Relaxed structures: Sc7NiI12

One point defect at a time was put into Sc7NiI12: Sc interstitial; I interstitial. The perfect cell has 40 atoms. Its lattice was held, and the atoms relaxed.

Sc7NiI12 (R-3), spin-polarized, relaxed in r2SCAN:
{"group": "R-3", "cell": {"a": 15.054, "c": 10.205}, "sites": [["I", "18f", 0.0257, 0.5865, 0.662], ["I", "18f", 0.052, 0.1791, 0.3327], ["Ni", "3a", 0, 0, 0], ["Sc", "3b", 0, 0, 0.5], ["Sc", "18f", 0.0426, 0.1507, 0.8625]]}

Sc7NiI12 (R-3), spin-polarized, relaxed in PBEsol:
{"group": "R-3", "cell": {"a": 14.679, "c": 9.949}, "sites": [["I", "18f", 0.0211, 0.5857, 0.6613], ["I", "18f", 0.0524, 0.1823, 0.3359], ["Ni", "3a", 0, 0, 0], ["Sc", "3b", 0, 0, 0.5], ["Sc", "18f", 0.0433, 0.1535, 0.8593]]}

A neutral Sc interstitial in Sc7NiI12 (R-3), 40-atom cell, spin-polarized, relaxed in r2SCAN:
41
Lattice="0 -8.6912 -6.8034 7.5268 -4.3456 6.8034 -7.5268 -4.3456 6.8034" pbc="T T T"
I -1.725 -10.306 -3.426
I 2.305 -9.429 -3.359
I -0.562 -6.37 -3.439
Sc -0.04 -8.668 -1.676
Sc 3.339 -11.862 -1.473
I 0.655 -11.06 -0.017
I -2.336 -8.004 0.014
I 1.727 -7.015 0.029
I -3.488 -11.97 0.055
I 4.625 -9.832 0.117
I -1.111 -4.046 0.092
Sc 5.529 -12.447 1.246
Sc -6.112 -11.559 1.323
Sc 0.451 -1.942 1.343
Sc -1.484 -10.083 1.984
Sc 1.948 -9.213 2.033
Sc -0.511 -6.728 1.998
I 2.915 -11.646 3.326
I -1.14 -12.709 3.395
I -4.044 -9.733 3.357
Ni -0.021 -8.697 3.399
I 4.025 -7.63 3.492
I -2.881 -5.699 3.458
I 1.196 -4.635 3.478
Sc 0.469 -10.699 4.791
Sc -1.986 -8.139 4.79
Sc 1.433 -7.337 4.848
Sc -0.564 -15.489 5.31
Sc 6.054 -5.637 5.325
Sc -5.594 -4.892 5.369
I 1.066 -13.345 6.674
I -4.613 -7.31 6.739
I -1.729 -10.32 6.79
I 2.244 -9.427 6.808
I -0.574 -6.406 6.804
Ni -7.471 -4.342 6.789
I 3.43 -5.595 6.869
Sc -0.017 -8.711 8.654
I -2.375 -7.993 10.034
I 0.573 -11.072 10.224
I 1.766 -7.022 10.205

A neutral Sc interstitial in Sc7NiI12 (R-3), 40-atom cell, spin-polarized, relaxed in PBEsol (doubtful):
41
Lattice="0 -8.475 -6.633 7.3396 -4.2375 6.633 -7.3396 -4.2375 6.633" pbc="T T T"
I -1.674 -10.136 -3.289
I 2.384 -9.135 -3.345
I -0.535 -6.187 -3.261
Sc 0.1 -8.559 -1.643
Sc 3 -11.384 -1.543
I -2.263 -7.826 -0.088
Ni -7.322 -12.703 -0.001
I -3.352 -11.658 0.023
I 0.582 -10.912 0.02
I 1.738 -6.819 -0.011
I -1.111 -3.97 0.065
I 4.48 -9.618 0.16
Sc 5.445 -12.142 1.406
Sc -5.923 -11.25 1.351
Sc 0.476 -1.932 1.353
Sc -1.47 -9.86 1.882
Sc 1.916 -9.021 1.909
Sc -0.516 -6.574 1.879
I -4.01 -9.504 3.24
I 2.901 -11.401 3.272
Ni -0.023 -8.493 3.315
I -2.868 -5.532 3.345
I 1.121 -4.463 3.324
I -1.141 -12.461 3.353
I 3.972 -7.423 3.412
Sc 0.473 -10.462 4.704
Sc -1.971 -7.934 4.685
Sc 1.411 -7.13 4.724
Sc -0.556 -15.045 5.166
Sc 5.881 -5.553 5.191
Sc -5.433 -4.767 5.201
I 1.059 -12.963 6.533
I -4.465 -7.17 6.553
I -1.708 -10.094 6.657
I 2.234 -9.154 6.684
I -0.584 -6.203 6.658
I 3.325 -5.323 6.676
Sc -0.021 -8.468 8.439
I -2.377 -7.819 9.812
I 0.571 -10.828 9.941
I 1.745 -6.786 9.934

A neutral I interstitial in Sc7NiI12 (R-3), 40-atom cell, spin-polarized, relaxed in r2SCAN:
41
Lattice="0 -8.6912 -6.8034 7.5268 -4.3456 6.8034 -7.5268 -4.3456 6.8034" pbc="T T T"
I 2.262 -9.317 -3.484
I -1.663 -10.313 -3.301
I -0.543 -6.409 -3.33
Sc 0.058 -8.672 -1.646
I 3.775 -12.075 -1.068
I -0.883 -4.113 -0.064
Ni 7.353 -13.019 0.004
I -3.625 -11.97 -0.007
I 0.484 -11.007 0.036
I -2.3 -7.978 -0.047
I 1.831 -7.024 -0.012
I 4.99 -9.424 0.694
Sc -6.22 -11.592 1.332
Sc 5.351 -12.474 1.394
Sc 0.402 -1.941 1.372
Sc -0.464 -6.673 1.915
Sc -1.512 -10.033 1.951
Sc 1.995 -9.213 1.964
I 2.874 -11.715 3.244
I -4.064 -9.63 3.307
Ni 0.004 -8.666 3.332
I -2.881 -5.642 3.35
I 1.121 -4.689 3.328
I -1.259 -12.685 3.379
I 4.028 -7.514 3.61
Sc 0.434 -10.697 4.659
Sc -1.964 -8.046 4.69
Sc 1.449 -7.287 4.775
Sc -5.771 -4.865 5.405
Sc -0.908 -15.404 5.45
Sc 5.76 -5.666 5.452
I 1.086 -13.421 6.592
I 2.303 -9.605 6.648
I -1.688 -10.239 6.663
I -4.626 -7.217 6.684
I -0.478 -6.352 6.731
I 3.654 -6.322 7.436
Sc 0.183 -8.738 8.358
I -2.124 -8.055 9.706
I 0.471 -10.978 10.179
I 1.526 -7.035 10.286

A neutral I interstitial in Sc7NiI12 (R-3), 40-atom cell, spin-polarized, relaxed in PBEsol:
41
Lattice="0 -8.475 -6.633 7.3396 -4.2375 6.633 -7.3396 -4.2375 6.633" pbc="T T T"
I 2.237 -9.095 -3.357
I -1.665 -10.093 -3.213
I -0.568 -6.231 -3.225
Sc 0.038 -8.472 -1.609
I 3.663 -11.767 -1.044
I -2.284 -7.785 -0.06
I -0.878 -4.044 -0.101
Ni 7.212 -12.699 0.001
I -3.447 -11.661 0.019
I 0.476 -10.761 0.031
I 1.78 -6.829 -0.03
I 4.885 -9.174 0.682
Sc -6.014 -11.273 1.335
Sc 5.215 -12.16 1.375
Sc 0.422 -1.944 1.36
Sc -1.53 -9.821 1.903
Sc 1.968 -8.988 1.922
Sc -0.484 -6.475 1.871
I 2.801 -11.485 3.145
I -4.059 -9.409 3.226
I 1.088 -4.507 3.229
I -1.273 -12.433 3.325
Ni -0.021 -8.45 3.269
I -2.897 -5.453 3.277
I 3.932 -7.284 3.465
Sc 0.413 -10.467 4.595
Sc -1.965 -7.83 4.631
Sc 1.427 -7.104 4.745
Sc -5.549 -4.758 5.225
Sc -0.872 -14.985 5.273
Sc 5.639 -5.536 5.256
I 1.084 -13.031 6.428
I -1.693 -10.013 6.532
I 2.355 -9.42 6.451
I -4.454 -7.095 6.523
I -0.521 -6.088 6.578
I 3.533 -6.2 7.22
Sc 0.237 -8.47 8.052
I -2.051 -7.864 9.465
I 0.473 -10.714 9.885
I 1.51 -6.794 10.033
